Relaxed point defects in BiICa2 (R-3m)

Each is one defect in a periodic cell, named by the atoms that it adds and removes. Nearby atoms may have rearranged, and its site needn't be the most stable one. Unless it was free, the lattice is the bulk crystal's, which may come from another functional.

One interstitial H atom (Bi12Ca24HI12, atomic moments summing to 0.6 μB), relaxed in r2SCAN+rVV10:
49
Lattice="-9.3116 2.688 -7.4799 -2.3279 -9.4081 -7.4799 -11.6395 1.344 7.4799" pbc="T T T"
I -11.681 -4.04 -11.258
Ca -6.964 -6.739 -9.119
Ca -13.996 -2.635 -9.142
Ca -9.34 -2.633 -9.129
Ca -11.705 -6.754 -9.016
Bi -14.085 -5.313 -7.596
Bi -9.303 -5.335 -7.621
Bi -18.668 -5.369 -7.513
Bi -11.678 -1.348 -7.495
Bi -7.006 -1.337 -7.499
H -11.697 -7.427 -6.794
Ca -9.514 -7.994 -6.02
Ca -11.679 -4.109 -5.987
Ca -4.708 -8.051 -5.889
Ca -7.037 -4.056 -5.948
Ca -20.99 -4.039 -5.902
Ca -16.353 -4.028 -5.929
Ca -14.002 0.005 -5.906
Ca -9.347 -0.015 -5.898
I -16.291 -6.748 -3.791
I -7.058 -6.713 -3.8
I -18.627 -2.708 -3.759
I -14.035 -2.708 -3.795
I -9.349 -2.72 -3.807
I -4.647 -2.689 -3.793
I -16.355 1.348 -3.805
I -11.676 1.327 -3.765
I -7.018 1.346 -3.77
I -11.685 -6.706 -3.686
Ca -11.784 -1.399 -1.709
Ca -6.887 -1.377 -1.708
Ca -14.044 2.678 -1.662
Ca -14.002 -5.391 -1.606
Ca -9.326 -5.368 -1.632
Ca -16.302 -1.32 -1.602
Ca -2.37 -1.331 -1.593
Ca -18.666 2.695 -1.602
Bi -9.343 -0.243 -0.169
Bi -16.308 -4.024 -0.021
Bi -11.661 -4.034 -0.032
Bi -7.017 -4.004 -0.036
Bi -13.961 0.025 -0.012
Bi -4.719 0.021 0.01
Bi -0.048 -0.004 0.004
Ca -11.513 1.406 1.454
Ca -9.35 -2.783 1.639
Ca -13.981 -2.679 1.563
Ca -16.311 1.355 1.559
I -11.653 -1.314 3.693

One interstitial H atom (Bi25Ca50HI25, charge +1), relaxed in r2SCAN+rVV10:
101
Lattice="-11.6395 -6.7201 7.4799 0 13.4401 7.4799 -11.6395 6.7201 -7.4799" pbc="T T T"
I -9.303 5.391 -3.754
I -11.626 9.433 -3.766
I -13.934 5.368 -3.706
Ca -9.226 2.731 -1.707
Ca -11.555 6.82 -1.727
Ca -14.044 2.635 -1.639
Ca -18.642 2.678 -1.614
Ca -4.649 2.684 -1.599
Ca -16.317 6.707 -1.612
Ca -6.955 6.734 -1.6
Ca -13.943 10.733 -1.609
Ca -9.295 10.771 -1.596
Ca -11.644 14.782 -1.6
Bi -13.977 0.003 -0.002
Bi -9.376 0.103 -0.007
Bi -16.296 4.023 -0.009
Bi -11.632 4.019 -0.001
Bi -6.989 4.04 -0.009
Bi -2.329 4.02 0.002
H -12.615 5.705 -0.006
Bi -13.925 7.984 -0.004
Bi -9.305 8.061 -0.003
Bi -4.651 8.061 0.015
Bi -16.281 12.06 -0.008
Bi -11.639 12.084 -0.006
Bi -6.985 12.101 0.013
Bi -9.324 16.129 0.006
Ca -20.947 1.346 1.549
Ca -16.327 1.322 1.587
Ca -2.34 1.328 1.581
Ca -6.987 1.359 1.594
Ca -18.651 5.364 1.581
Ca -9.228 5.416 1.63
Ca -4.646 5.369 1.596
Ca -16.295 9.37 1.595
Ca -11.617 9.42 1.601
Ca -6.967 9.418 1.604
Ca -13.964 13.426 1.581
Ca -9.321 13.44 1.59
Ca -11.659 17.466 1.576
Ca -11.723 1.287 1.694
Ca -14.101 5.347 1.717
I -16.298 -1.346 3.736
I -11.648 -1.345 3.742
I -6.983 -1.336 3.73
I -18.627 2.686 3.735
I -13.994 2.68 3.742
I -9.345 2.708 3.712
I -4.646 2.673 3.739
I -20.952 6.717 3.734
I -16.33 6.709 3.75
I -11.65 6.691 3.696
I -6.982 6.719 3.746
I -2.327 6.712 3.734
I -18.615 10.73 3.726
I -13.963 10.728 3.721
I -9.316 10.76 3.744
I -4.658 10.757 3.739
I -16.297 14.767 3.722
I -6.985 14.789 3.728
I -11.649 14.822 3.753
Ca -11.65 -4.051 5.879
Ca -13.976 -0.015 5.901
Ca -9.315 0.002 5.877
Ca -16.307 4.027 5.916
Ca -11.632 4.042 5.89
Ca -6.982 4.02 5.883
Ca -18.643 8.069 5.897
Ca -13.955 8.065 5.886
Ca -9.316 8.064 5.886
Ca -4.654 8.054 5.886
Ca -20.968 12.087 5.874
Ca -16.302 12.081 5.872
Ca -11.657 12.101 5.872
Ca -7.013 12.121 5.894
Ca -2.343 12.086 5.883
Bi -9.319 -2.689 7.457
Bi -6.98 1.334 7.471
Bi -11.641 1.351 7.461
Bi -13.96 5.379 7.469
Bi -9.304 5.373 7.47
Bi -16.29 9.398 7.467
Bi -11.636 9.419 7.472
Bi -6.995 9.418 7.476
Bi -2.338 9.397 7.478
Bi -18.628 13.431 7.453
Bi -4.674 13.439 7.478
Bi -0.012 13.431 7.477
Ca -11.637 -1.328 9.049
Ca -18.612 10.747 9.046
Ca -13.955 2.697 9.072
Ca -9.313 2.684 9.065
Ca -16.276 6.713 9.067
Ca -11.628 6.722 9.064
Ca -6.981 6.706 9.062
Ca -13.973 10.738 9.067
Ca -4.659 10.749 9.06
Ca -9.325 10.788 9.057
I -11.64 4.032 11.215
I -13.971 8.063 11.216
I -9.316 8.067 11.215

One interstitial H atom (Bi25Ca50HI25, charge -1), relaxed in r2SCAN+rVV10:
101
Lattice="-11.6395 -6.7201 7.4799 0 13.4401 7.4799 -11.6395 6.7201 -7.4799" pbc="T T T"
I -13.883 5.349 -3.706
I -9.336 5.387 -3.749
I -11.626 9.41 -3.738
Ca -18.573 2.658 -1.603
Ca -4.692 2.666 -1.558
Ca -9.328 2.783 -1.613
Ca -16.248 6.7 -1.577
Ca -6.996 6.681 -1.564
Ca -13.986 10.744 -1.578
Ca -9.324 10.747 -1.606
Ca -11.651 14.769 -1.607
Ca -13.92 2.665 -1.502
Ca -11.645 6.629 -1.522
Bi -16.28 4.017 0.037
Bi -2.364 4.009 0.039
Bi -13.956 8.058 0.031
Bi -9.32 8.07 -0.017
Bi -4.682 8.064 0.023
Bi -16.296 12.101 0.038
Bi -11.641 12.089 0.002
Bi -6.997 12.086 -0.011
Bi -9.324 16.114 -0.014
Bi -11.652 20.133 0.015
Bi -13.9 0.013 0.116
Bi -4.687 0.007 0.061
Bi -11.621 3.948 0.145
Bi -6.99 3.997 0.061
Ca -20.959 1.402 1.532
Ca -18.666 5.379 1.517
Ca -7.152 1.242 1.634
Ca -16.291 1.333 1.628
Ca -2.332 1.334 1.629
Ca -13.966 5.363 1.638
Ca -9.297 5.421 1.605
Ca -4.665 5.37 1.63
Ca -16.364 9.36 1.55
Ca -11.626 9.406 1.602
Ca -7.007 9.407 1.595
Ca -13.957 13.442 1.602
Ca -9.313 13.434 1.6
Ca -11.648 17.444 1.59
Ca -11.33 1.123 1.773
H -9.518 -0.146 3.135
I -18.67 2.697 3.728
I -20.97 6.703 3.697
I -16.329 6.728 3.737
I -2.318 6.721 3.742
I -18.627 10.711 3.736
I -13.965 10.74 3.747
I -9.31 10.7 3.732
I -4.663 10.716 3.74
I -11.681 14.801 3.726
I -6.957 14.796 3.702
I -12.129 -1.616 3.817
I -6.632 -1.47 3.78
I -16.429 -1.363 3.756
I -14.007 2.689 3.769
I -4.644 2.695 3.756
I -9.255 3.034 3.773
I -11.647 6.789 3.778
I -6.967 6.795 3.784
I -16.23 14.731 3.775
Ca -9.326 -0.011 5.505
Ca -11.709 -4.083 5.888
Ca -14.045 -0.032 5.894
Ca -16.29 4.025 5.889
Ca -11.635 4.085 5.88
Ca -6.978 4.079 5.906
Ca -18.647 8.045 5.862
Ca -13.903 8.099 5.944
Ca -6.912 12.028 5.873
Ca -20.954 12.098 5.883
Ca -16.233 12.125 5.939
Ca -11.699 12.057 5.888
Ca -2.37 12.098 5.913
Ca -9.308 8.117 5.99
Ca -4.746 8.095 5.969
Bi -9.283 13.456 7.192
Bi -9.322 -2.657 7.325
Bi -11.612 1.314 7.333
Bi -7.031 1.311 7.352
Bi -16.33 9.382 7.438
Bi -13.969 5.379 7.493
Bi -9.314 5.391 7.521
Bi -2.327 9.389 7.46
Bi -18.619 13.429 7.488
Bi -11.592 9.46 7.607
Bi -7.047 9.464 7.638
Ca -11.623 -1.342 8.994
Ca -13.915 2.645 9.018
Ca -9.321 2.642 8.998
Ca -16.316 6.71 9.061
Ca -11.641 6.726 9.112
Ca -6.993 6.72 9.124
Ca -18.638 10.733 9.056
Ca -14.052 10.705 9.062
Ca -4.602 10.737 9.088
Ca -9.344 11.14 9.267
I -11.654 3.98 11.208
I -14.051 7.963 11.238
I -9.327 8.027 11.25
